Relaxed structures from a DFT study of interstitial Ni at the P core of the 30° Shockley partial in GaP (F-43m)

They can include metastable forms and reference structures, such as a clean host or a free molecule. Learned potentials proposed many of the starting structures, and made any amorphous part.

The defect in the dipole's cell (Ga288NiP288), relaxed in r2SCAN:
577
Lattice="20.6184 -18.908 0.9328 19.5518 18.908 -0.8187 0 0 15.4207" pbc="T T T"
P 12.02 9.061 -0.342
Ga 27.62 9.828 -0.275
P 16.521 5.889 -0.174
Ga 25.438 6.669 -0.194
P 18.738 9.029 -0.153
P 25.41 9.026 -0.198
Ga 14.266 9.834 -0.221
P 14.291 12.197 -0.194
P 21.061 2.74 -0.067
Ga 16.575 3.526 -0.112
Ga 23.281 3.526 -0.091
P 23.219 5.884 -0.143
Ga 18.758 6.667 -0.142
Ga 20.967 9.811 -0.147
P 20.974 12.172 -0.111
Ga 16.534 12.974 -0.121
Ga 23.197 12.955 -0.139
P 23.232 15.316 -0.063
Ga 21.164 0.382 0.042
P 16.598 15.334 -0.036
Ga 18.84 16.133 -0.008
P 12.149 -0.452 0.103
Ga 25.824 -2.746 0.23
Ga 12.428 -2.806 0.256
P 28.169 -6.666 0.39
Ga 10.277 -5.98 0.422
P 10.249 -3.64 0.409
P 30.427 -3.445 0.39
Ga 30.409 -5.83 0.482
P 8.06 -6.739 0.573
Ga 5.895 -2.802 0.699
Ga 32.697 -2.7 0.83
P 5.96 -0.429 0.894
Ga 3.806 0.422 0.938
P 39.646 -0.407 1.077
Ga 37.443 0.397 1.128
P 32.874 -0.356 1.233
P 4.079 2.774 1.172
Ga 6.344 3.555 1.262
P 6.392 5.916 1.335
Ga 33.167 3.601 1.444
P 33.203 5.949 1.476
Ga 8.647 6.674 1.504
P 10.981 2.718 1.649
P 30.955 2.883 1.611
Ga 28.759 6.727 1.611
P 28.741 9.073 1.63
Ga 10.897 9.87 1.562
Ga 13.2 3.548 1.746
P 13.162 5.907 1.663
P 26.558 5.899 1.724
Ga 15.401 6.684 1.741
P 15.388 9.045 1.72
Ga 24.299 9.806 1.74
P 17.704 2.743 1.836
P 24.401 2.745 1.839
Ga 19.935 3.524 1.847
Ga 26.612 3.537 1.777
P 19.877 5.883 1.793
Ga 22.103 6.665 1.785
P 22.077 9.024 1.777
Ga 17.625 9.823 1.772
P 17.642 12.185 1.808
P 24.294 12.163 1.773
Ga 19.873 12.97 1.826
P 9.133 -0.539 1.857
P 28.887 -0.39 1.884
Ga 24.527 0.387 1.935
P 19.928 15.332 1.909
Ga 22.157 16.132 1.892
P 15.552 -0.4 1.976
P 22.312 -0.405 1.967
Ga 17.794 0.386 1.955
P 18.017 -16.142 2.126
Ga 20.24 -15.344 2.099
P 20.226 -3.545 2.101
Ga 15.739 -2.758 2.112
Ga 22.45 -2.762 2.106
Ga 11.202 0.401 2.115
P 20.301 -12.983 2.17
Ga 15.865 -12.184 2.222
Ga 22.532 -12.197 2.184
P 15.868 -9.827 2.242
P 22.552 -9.834 2.206
Ga 18.087 -9.045 2.202
P 18.063 -6.686 2.181
P 24.778 -6.689 2.22
Ga 13.594 -5.915 2.248
Ga 20.286 -5.903 2.169
P 13.534 -3.555 2.198
P 26.972 -3.534 2.198
Ga 29.205 -2.708 2.241
Ga 30.943 0.624 2.243
Ga 24.788 -9.052 2.25
Ga 27.014 -5.894 2.29
P 29.283 -9.854 2.395
Ga 11.408 -9.054 2.354
P 11.38 -6.696 2.363
P 31.536 -6.659 2.445
Ga 9.164 -2.817 2.356
Ga 6.956 -5.963 2.521
P 6.972 -3.616 2.588
Ga 33.789 -5.906 2.656
P 33.843 -3.545 2.74
Ga 36.109 -2.776 2.833
Ga 7.197 0.394 2.784
P 2.756 -0.405 2.872
Ga 0.553 0.403 2.926
P 36.344 -0.418 3.038
Ga 34.15 0.362 3.13
P 7.48 2.73 3.187
P 34.253 2.751 3.327
Ga 32.095 6.725 3.418
Ga 9.762 3.464 3.495
Ga 29.886 3.693 3.549
P 9.771 5.852 3.469
P 29.858 6.016 3.538
P 12.016 9.053 3.516
Ga 12.01 6.675 3.566
Ga 14.259 9.833 3.636
Ga 27.632 9.828 3.578
P 14.348 2.746 3.703
P 27.726 2.756 3.698
Ga 16.582 3.534 3.75
P 16.527 5.893 3.683
P 23.225 5.886 3.709
Ga 18.76 6.672 3.715
Ga 25.444 6.677 3.657
P 18.741 9.033 3.701
P 25.415 9.034 3.656
Ga 20.97 9.816 3.708
P 14.282 12.2 3.664
P 20.98 12.178 3.743
Ga 16.525 12.973 3.738
Ga 23.204 12.965 3.717
Ga 27.799 0.374 3.826
P 21.065 2.741 3.782
Ga 23.282 3.527 3.76
P 16.582 15.334 3.829
P 23.25 15.33 3.795
P 18.965 -0.401 3.88
P 25.601 -0.405 3.9
Ga 14.479 0.393 3.934
Ga 21.182 0.384 3.875
Ga 18.822 16.132 3.85
P 21.341 -16.137 4.02
Ga 23.579 -15.339 4.037
P 16.882 -3.544 4.035
Ga 19.097 -2.758 4.013
Ga 16.908 -15.349 4.069
P 16.966 -12.985 4.133
P 23.646 -12.978 4.115
Ga 19.187 -12.196 4.104
P 19.201 -9.833 4.127
Ga 21.428 -9.049 4.129
P 21.41 -6.689 4.105
Ga 16.943 -5.904 4.104
Ga 23.641 -5.908 4.132
P 23.584 -3.549 4.056
Ga 12.43 -2.776 4.137
Ga 25.814 -2.754 4.091
P 12.266 -0.42 4.068
Ga 25.887 -12.192 4.184
P 12.54 -9.837 4.249
P 25.917 -9.826 4.194
Ga 14.755 -9.051 4.177
P 14.729 -6.696 4.159
P 28.172 -6.66 4.244
P 30.442 -3.44 4.241
Ga 28.161 -9.038 4.296
Ga 10.263 -5.911 4.31
Ga 30.414 -5.827 4.336
P 10.223 -3.535 4.328
P 8.063 -6.728 4.43
Ga 5.924 -2.794 4.555
Ga 32.735 -2.73 4.673
P 6.131 -0.424 4.72
Ga 31.009 0.622 4.728
Ga 3.914 0.401 4.795
P 39.593 -0.406 4.944
Ga 37.391 0.399 5.009
P 4.084 2.766 5.024
P 33.064 -0.41 5.079
Ga 6.338 3.55 5.097
P 6.391 5.913 5.185
Ga 33.188 3.605 5.275
P 33.21 5.952 5.324
P 30.99 2.868 5.426
Ga 8.641 6.676 5.356
Ga 10.894 9.871 5.416
P 10.938 2.674 5.506
P 13.149 5.88 5.518
Ga 28.754 6.729 5.49
P 28.743 9.072 5.493
Ga 13.187 3.51 5.595
Ga 26.603 3.54 5.613
P 19.886 5.889 5.647
P 26.553 5.901 5.579
Ga 15.391 6.672 5.594
Ga 22.11 6.668 5.637
P 15.383 9.036 5.572
P 22.079 9.026 5.631
Ga 17.621 9.817 5.626
Ga 24.3 9.804 5.595
P 24.291 12.159 5.631
P 29.06 -0.34 5.729
P 17.728 2.748 5.688
P 24.394 2.744 5.694
Ga 19.95 3.531 5.702
P 17.641 12.179 5.66
Ga 19.872 12.967 5.679
Ga 22.151 16.133 5.74
P 15.686 -0.406 5.819
P 22.287 -0.407 5.829
Ga 17.881 0.393 5.806
Ga 24.493 0.385 5.81
P 19.925 15.329 5.758
P 18.003 -16.141 5.985
Ga 20.229 -15.341 5.956
P 20.295 -12.98 6.026
Ga 22.525 -12.189 6.041
P 18.062 -6.685 6.036
Ga 20.285 -5.904 6.025
P 13.581 -3.576 6.032
P 20.222 -3.545 5.955
Ga 15.779 -2.765 5.962
Ga 22.445 -2.763 5.962
Ga 11.17 0.36 6.036
Ga 15.871 -12.182 6.075
P 15.87 -9.827 6.096
P 22.551 -9.827 6.062
Ga 18.089 -9.044 6.057
Ga 24.787 -9.042 6.11
P 24.783 -6.678 6.077
Ga 13.618 -5.933 6.094
Ga 27.022 -5.88 6.144
P 26.992 -3.514 6.051
Ga 29.232 -2.675 6.089
P 29.28 -9.853 6.25
Ga 11.422 -9.091 6.187
P 11.413 -6.747 6.177
P 31.532 -6.658 6.302
Ga 6.954 -5.977 6.381
Ga 9.162 -2.898 6.362
Ga 33.784 -5.904 6.52
P 6.952 -3.631 6.464
P 33.832 -3.541 6.618
Ga 36.094 -2.763 6.7
P 2.752 -0.403 6.691
Ga 0.557 0.405 6.749
Ga 7.081 0.406 6.732
P 36.282 -0.4 6.936
P 7.46 2.739 7.037
P 9.159 -0.607 7.061
Ga 34.066 0.422 7.054
P 34.24 2.787 7.195
Ga 9.754 3.471 7.347
P 9.766 5.855 7.319
Ga 32.094 6.708 7.272
Ga 29.892 3.584 7.384
P 29.874 5.941 7.384
Ga 12.008 6.675 7.416
P 12.016 9.052 7.368
Ga 27.624 9.82 7.434
P 14.374 2.745 7.548
P 27.705 2.77 7.543
P 16.534 5.899 7.535
Ga 25.441 6.668 7.515
P 25.412 9.025 7.512
Ga 14.262 9.829 7.489
P 14.288 12.194 7.516
Ga 27.87 0.418 7.62
P 21.07 2.742 7.641
Ga 16.599 3.543 7.595
Ga 23.286 3.529 7.619
P 23.223 5.886 7.567
Ga 18.766 6.676 7.567
P 18.741 9.035 7.557
Ga 20.969 9.814 7.563
P 20.972 12.175 7.599
Ga 16.531 12.972 7.59
Ga 23.194 12.956 7.572
P 23.219 15.316 7.649
P 25.653 -0.393 7.728
Ga 14.629 0.399 7.742
Ga 21.185 0.384 7.75
P 16.596 15.334 7.676
Ga 18.838 16.134 7.704
P 12.479 -0.448 7.823
P 18.977 -0.401 7.762
P 21.34 -16.137 7.87
Ga 16.908 -15.345 7.933
Ga 23.577 -15.339 7.885
P 16.891 -3.549 7.899
P 23.589 -3.542 7.91
Ga 19.104 -2.759 7.875
Ga 25.821 -2.746 7.939
P 16.964 -12.981 7.993
P 23.644 -12.978 7.966
Ga 19.186 -12.194 7.963
Ga 25.887 -12.201 8.037
P 19.201 -9.831 7.984
P 25.916 -9.832 8.05
Ga 14.752 -9.06 8.034
Ga 21.429 -9.047 7.987
P 14.731 -6.702 8.019
P 21.411 -6.685 7.962
Ga 16.946 -5.908 7.965
Ga 23.643 -5.902 7.988
Ga 12.495 -2.817 7.971
P 12.536 -9.85 8.107
Ga 28.157 -9.037 8.149
P 28.167 -6.661 8.1
Ga 10.321 -6.074 8.143
P 10.353 -3.759 8.143
P 30.427 -3.443 8.101
Ga 30.408 -5.828 8.192
P 8.074 -6.747 8.28
Ga 5.873 -2.794 8.41
Ga 32.697 -2.698 8.54
P 5.917 -0.419 8.58
Ga 3.773 0.423 8.669
P 39.656 -0.407 8.799
Ga 37.448 0.397 8.847
P 32.873 -0.354 8.943
P 4.065 2.773 8.882
Ga 6.336 3.54 8.958
P 6.388 5.905 9.044
Ga 33.167 3.6 9.155
P 33.201 5.948 9.189
Ga 8.637 6.679 9.208
P 9.23 -0.622 9.329
P 10.989 2.704 9.327
P 30.954 2.883 9.321
Ga 28.758 6.718 9.32
P 28.745 9.062 9.339
Ga 10.894 9.87 9.268
Ga 13.216 3.538 9.433
P 13.164 5.9 9.366
P 26.557 5.895 9.435
Ga 15.403 6.684 9.447
P 15.388 9.045 9.429
Ga 24.303 9.807 9.449
P 17.726 2.749 9.545
Ga 26.611 3.534 9.489
P 19.886 5.89 9.502
Ga 22.11 6.67 9.495
P 22.081 9.028 9.486
Ga 17.625 9.824 9.482
P 17.641 12.185 9.519
P 24.301 12.165 9.48
Ga 19.873 12.97 9.538
P 28.883 -0.39 9.593
Ga 24.526 0.386 9.65
P 24.4 2.744 9.551
Ga 19.949 3.532 9.557
P 19.926 15.333 9.623
Ga 22.154 16.129 9.604
P 15.677 -0.404 9.707
P 22.311 -0.404 9.687
Ga 11.314 0.377 9.659
Ga 17.877 0.394 9.685
P 18.015 -16.142 9.84
Ga 20.238 -15.344 9.813
P 20.228 -3.543 9.816
Ga 15.787 -2.765 9.826
Ga 22.452 -2.761 9.82
P 20.299 -12.983 9.884
Ga 15.864 -12.185 9.935
Ga 22.53 -12.198 9.899
P 22.55 -9.835 9.92
Ga 18.087 -9.045 9.915
P 18.064 -6.686 9.896
P 24.776 -6.688 9.934
Ga 20.287 -5.903 9.883
P 13.59 -3.577 9.905
P 26.969 -3.533 9.909
P 15.867 -9.829 9.955
Ga 24.786 -9.051 9.966
Ga 13.622 -5.938 9.957
Ga 27.012 -5.893 10.002
Ga 9.215 -2.919 10.006
Ga 29.203 -2.707 9.951
Ga 30.94 0.625 9.953
P 29.279 -9.851 10.102
Ga 11.429 -9.113 10.062
P 11.427 -6.776 10.067
P 31.534 -6.659 10.154
Ga 6.967 -5.971 10.223
P 6.991 -3.619 10.277
Ga 33.788 -5.906 10.365
Ga 7.247 0.366 10.387
P 33.842 -3.545 10.45
Ga 36.108 -2.776 10.545
P 2.778 -0.412 10.617
Ga 0.562 0.403 10.659
P 36.341 -0.418 10.75
Ga 34.147 0.363 10.843
P 7.514 2.699 10.866
P 34.251 2.753 11.041
Ga 32.097 6.718 11.138
Ga 9.782 3.48 11.168
P 9.775 5.862 11.16
P 12.018 9.058 11.221
Ga 29.886 3.692 11.261
P 29.858 6.015 11.251
Ga 12.016 6.682 11.264
Ga 14.262 9.836 11.344
Ga 27.631 9.818 11.285
P 14.357 2.752 11.401
P 27.725 2.755 11.41
P 16.531 5.897 11.39
P 23.225 5.885 11.421
Ga 18.765 6.675 11.422
Ga 25.444 6.673 11.368
P 18.744 9.035 11.411
P 25.415 9.029 11.365
Ga 20.973 9.817 11.418
P 14.282 12.202 11.373
Ga 16.526 12.974 11.449
Ga 23.21 12.965 11.425
Ga 27.798 0.373 11.538
P 21.066 2.742 11.497
Ga 16.592 3.538 11.45
Ga 23.283 3.526 11.473
P 20.984 12.18 11.452
P 16.582 15.335 11.541
P 23.261 15.332 11.499
P 12.316 -0.436 11.639
P 18.976 -0.401 11.628
P 25.6 -0.405 11.615
Ga 14.526 0.401 11.593
Ga 21.191 0.385 11.606
Ga 18.822 16.131 11.564
P 21.344 -16.138 11.735
Ga 19.106 -2.759 11.735
Ga 16.906 -15.349 11.783
Ga 23.585 -15.347 11.752
P 16.963 -12.984 11.848
P 23.649 -12.985 11.83
Ga 19.185 -12.195 11.817
P 19.199 -9.833 11.841
Ga 21.426 -9.049 11.842
P 21.409 -6.688 11.82
Ga 16.948 -5.907 11.824
Ga 23.64 -5.907 11.846
P 16.892 -3.547 11.763
P 23.583 -3.549 11.771
Ga 12.454 -2.805 11.817
Ga 25.813 -2.754 11.804
Ga 25.893 -12.207 11.899
P 25.919 -9.837 11.907
Ga 14.756 -9.053 11.894
P 14.734 -6.698 11.883
P 12.544 -9.848 11.979
Ga 28.16 -9.041 12.007
P 28.171 -6.663 11.955
Ga 10.294 -5.99 11.981
Ga 30.413 -5.828 12.045
P 10.278 -3.641 11.959
P 30.441 -3.441 11.951
P 8.07 -6.74 12.132
Ga 5.943 -2.805 12.246
Ga 32.732 -2.731 12.383
P 6.274 -0.448 12.416
Ga 31.008 0.622 12.436
Ga 3.969 0.393 12.547
P 39.589 -0.408 12.66
Ga 37.386 0.4 12.721
P 4.111 2.755 12.736
P 33.06 -0.411 12.789
Ga 6.375 3.504 12.8
P 6.408 5.881 12.893
Ga 33.187 3.606 12.991
P 33.209 5.953 13.046
P 8.949 -0.634 13.06
P 30.989 2.867 13.138
Ga 8.652 6.668 13.064
Ga 10.896 9.87 13.125
P 10.964 2.768 13.179
P 13.161 5.912 13.222
Ga 28.753 6.731 13.203
P 28.74 9.075 13.207
Ga 26.603 3.54 13.325
Ga 13.211 3.555 13.289
P 26.553 5.901 13.291
Ga 15.403 6.685 13.302
Ga 22.106 6.664 13.348
P 15.39 9.046 13.282
P 22.076 9.022 13.341
Ga 17.627 9.822 13.336
Ga 24.298 9.799 13.304
P 24.29 12.154 13.338
P 29.061 -0.341 13.44
P 17.712 2.746 13.401
P 24.394 2.744 13.407
Ga 19.941 3.526 13.414
P 19.88 5.884 13.358
P 17.645 12.182 13.37
Ga 19.877 12.968 13.389
Ga 22.162 16.129 13.45
P 15.606 -0.404 13.549
Ga 17.834 0.392 13.534
Ga 24.496 0.386 13.528
Ga 11.171 0.459 13.458
P 19.933 15.33 13.468
P 22.29 -0.407 13.554
P 18.004 -16.14 13.697
Ga 20.231 -15.342 13.669
P 20.296 -12.981 13.738
Ga 20.285 -5.904 13.74
P 20.223 -3.546 13.676
Ga 15.761 -2.765 13.677
Ga 22.446 -2.763 13.679
Ga 15.869 -12.18 13.789
Ga 22.527 -12.191 13.752
P 15.868 -9.825 13.815
P 22.552 -9.83 13.773
Ga 18.087 -9.044 13.773
Ga 24.79 -9.046 13.819
P 18.061 -6.685 13.756
P 24.785 -6.681 13.787
Ga 13.606 -5.925 13.809
P 13.559 -3.563 13.753
P 26.993 -3.517 13.762
Ga 29.233 -2.676 13.8
Ga 11.417 -9.08 13.912
P 11.4 -6.733 13.907
Ga 27.024 -5.882 13.855
Ga 9.149 -2.865 13.898
P 29.283 -9.859 13.958
P 31.532 -6.659 14.012
Ga 6.954 -5.986 14.085
Ga 33.784 -5.904 14.231
P 6.959 -3.642 14.158
P 33.83 -3.542 14.328
Ga 36.092 -2.764 14.411
P 2.763 -0.408 14.402
Ga 0.561 0.407 14.456
P 36.275 -0.401 14.644
Ga 7.376 0.41 14.665
Ga 34.062 0.421 14.762
P 7.51 2.761 14.777
P 34.24 2.785 14.906
P 9.783 5.865 15.032
Ga 32.089 6.723 14.991
Ni 9.659 -0.496 15.065
Ga 9.791 3.482 15.076
Ga 29.893 3.587 15.096
P 29.873 5.946 15.097
Ga 12.019 6.687 15.129
Ga 27.875 0.419 15.332
P 14.327 2.75 15.26
P 27.707 2.771 15.254
P 25.66 -0.394 15.44
Ga 14.437 0.398 15.429
P 18.944 -0.403 15.477
P 21.351 -16.137 15.579
Ga 16.907 -15.345 15.644
Ga 23.593 -15.343 15.596
P 16.87 -3.542 15.617
P 23.593 -3.544 15.622
Ga 19.089 -2.761 15.588
P 16.964 -12.982 15.704
P 23.651 -12.982 15.673
Ga 19.186 -12.195 15.673
Ga 25.897 -12.21 15.74
P 19.203 -9.833 15.695
Ga 14.745 -9.049 15.749
Ga 21.43 -9.048 15.696
P 14.717 -6.69 15.737
P 21.414 -6.687 15.673
Ga 16.935 -5.904 15.679
Ga 23.646 -5.903 15.698
P 12.527 -9.83 15.833
P 25.921 -9.839 15.756
Ga 28.162 -9.044 15.86
